Relaxed structures: In0.125Al0.75Ga0.125N/AlN on GaN(0001)

Each layer is strained to the substrate's lattice, and an alloy is one quasirandom cell.

A superlattice of the two layers (Al41Ga3In4N48), relaxed in r2SCAN:
96
Lattice="6.364 0 0 -3.182 5.5114 0 0 0 29.9326" pbc="T T T"
N 1.697 0.837 0.582
N 4.668 0.837 0.582
N 0 3.826 0.65
N 3.183 3.712 0.655
Al -1.6 4.616 1.236
Al 1.602 4.616 1.234
In 0.001 1.823 1.261
Ga 3.182 1.835 1.277
N -1.719 4.686 3.139
N 1.722 4.686 3.136
N 3.183 1.841 3.29
N 0.002 1.703 3.383
In 0.003 3.726 3.849
Al 3.183 3.705 3.797
Al 1.594 0.907 3.869
Al 4.773 0.906 3.866
N 3.182 3.686 5.726
N 1.6 0.903 5.786
N 4.766 0.901 5.78
N 0.003 3.679 5.976
Al 3.186 1.847 6.318
Al -0.002 1.817 6.371
Al -1.61 4.59 6.382
Al 1.612 4.593 6.388
N 3.219 1.877 8.214
N -0.035 1.849 8.283
N -1.613 4.553 8.261
N 1.613 4.593 8.275
Ga 1.616 0.917 8.813
Al 4.75 0.913 8.809
Al 0 3.698 8.81
Al 3.181 3.672 8.852
N 1.698 0.836 10.742
N 4.663 0.835 10.681
N -0.002 3.823 10.729
N 3.181 3.704 10.761
Al -1.6 4.602 11.344
Al 1.597 4.61 11.331
In -0.01 1.828 11.369
Ga 3.189 1.835 11.399
N -1.719 4.67 13.248
N 1.72 4.676 13.239
N 3.185 1.836 13.403
N -0.001 1.695 13.492
Al 3.181 3.696 13.911
Al 1.594 0.896 13.969
Al 4.77 0.897 13.974
In 0.003 3.718 13.961
N 3.18 3.674 15.846
N 1.601 0.892 15.88
N 4.761 0.891 15.883
N -0.001 3.669 16.088
Al 3.181 1.83 16.435
Al 0 1.8 16.463
Al -1.61 4.588 16.494
Al 1.608 4.588 16.497
N 3.181 1.834 18.34
N -0.001 1.81 18.359
N -1.61 4.59 18.377
N 1.608 4.59 18.379
Al 1.591 0.913 18.915
Al 4.771 0.913 18.915
Al -0.001 3.662 18.882
Al 3.181 3.663 18.929
N 1.594 0.916 20.803
N 4.769 0.916 20.803
N -0.001 3.667 20.785
N 3.181 3.664 20.813
Al -0.001 1.835 21.346
Al -1.587 4.587 21.345
Al 1.586 4.587 21.345
Al 3.181 1.83 21.36
N -0.001 1.836 23.237
N 3.181 1.833 23.248
N -1.589 4.592 23.237
N 1.588 4.592 23.237
Al 1.588 0.917 23.791
Al 4.775 0.917 23.791
Al 0 3.672 23.788
Al 3.181 3.675 23.78
N 1.587 0.921 25.684
N 4.777 0.921 25.684
N 0 3.674 25.678
N 3.182 3.679 25.666
Al 0 1.844 26.243
Al 3.182 1.846 26.215
Al -1.594 4.59 26.221
Al 1.593 4.59 26.221
N 0 1.849 28.149
N 3.182 1.854 28.098
N -1.596 4.59 28.108
N 1.596 4.59 28.108
Al 1.614 0.915 28.645
Al 4.75 0.915 28.645
Al 0 3.706 28.68
Al 3.182 3.678 28.675

A superlattice of the two layers (Al43Ga2In3N48), relaxed in r2SCAN:
96
Lattice="6.364 0 0 -3.182 5.5114 0 0 0 29.9326" pbc="T T T"
N 0.001 1.691 0.647
N -1.717 4.672 0.646
N 1.72 4.672 0.643
N 3.183 1.839 0.723
Al 1.579 0.916 1.288
Al 4.787 0.915 1.285
In 0.002 3.677 1.291
Al 3.182 3.692 1.278
N 1.586 0.924 3.221
N 4.781 0.921 3.214
N 3.182 3.687 3.198
N 0.003 3.68 3.423
Al -0.002 1.829 3.848
Al 3.186 1.851 3.77
Al -1.61 4.602 3.829
Al 1.613 4.605 3.834
N 3.219 1.879 5.675
N -1.61 4.563 5.718
N 1.61 4.603 5.732
N -0.035 1.857 5.757
Ga 1.618 0.923 6.289
Al 4.75 0.919 6.284
Al 0 3.709 6.281
Al 3.181 3.68 6.313
N 1.696 0.843 8.223
N 4.664 0.841 8.16
N 3.181 3.711 8.233
N -0.002 3.829 8.206
Al -1.6 4.607 8.829
Al 1.597 4.616 8.816
In -0.011 1.836 8.858
Ga 3.188 1.842 8.883
N -1.718 4.673 10.74
N 1.72 4.678 10.732
N 3.185 1.839 10.897
N -0.001 1.698 10.986
Al 3.181 3.699 11.412
Al 1.594 0.899 11.468
Al 4.77 0.899 11.473
In 0.003 3.721 11.466
N 1.601 0.893 13.389
N 4.762 0.892 13.393
N 3.18 3.676 13.355
N 0 3.669 13.599
Al 3.181 1.83 13.949
Al 0 1.801 13.978
Al -1.61 4.589 14.009
Al 1.608 4.589 14.012
N 0 1.81 15.882
N 3.181 1.833 15.862
N -1.609 4.589 15.9
N 1.608 4.589 15.901
Al 1.591 0.912 16.444
Al 4.772 0.912 16.444
Al -0.001 3.661 16.411
Al 3.182 3.662 16.457
N 1.594 0.914 18.34
N 4.769 0.914 18.34
N -0.001 3.665 18.322
N 3.182 3.662 18.348
Al 0 1.832 18.889
Al 3.182 1.829 18.903
Al -1.588 4.584 18.887
Al 1.587 4.584 18.887
N 0 1.832 20.788
N 3.182 1.83 20.798
N -1.59 4.587 20.787
N 1.589 4.587 20.787
Al 1.589 0.912 21.345
Al 4.775 0.912 21.345
Al 0 3.669 21.344
Al 3.182 3.671 21.342
N 1.589 0.914 23.243
N 4.775 0.914 23.243
N 0 3.67 23.241
N 3.182 3.673 23.241
Al 0 1.835 23.799
Al 3.182 1.834 23.788
Al -1.59 4.588 23.798
Al 1.59 4.588 23.798
N 0 1.838 25.699
N 3.182 1.836 25.68
N -1.588 4.59 25.698
N 1.589 4.59 25.698
Al 1.597 0.92 26.242
Al 4.768 0.921 26.242
Al 3.183 3.666 26.243
Al 0 3.673 26.266
N 1.601 0.925 28.135
N 4.764 0.925 28.135
N 3.183 3.664 28.136
N 0 3.675 28.18
Al 0.001 1.812 28.695
Al 3.183 1.837 28.724
Al -1.612 4.607 28.695
Al 1.613 4.607 28.693
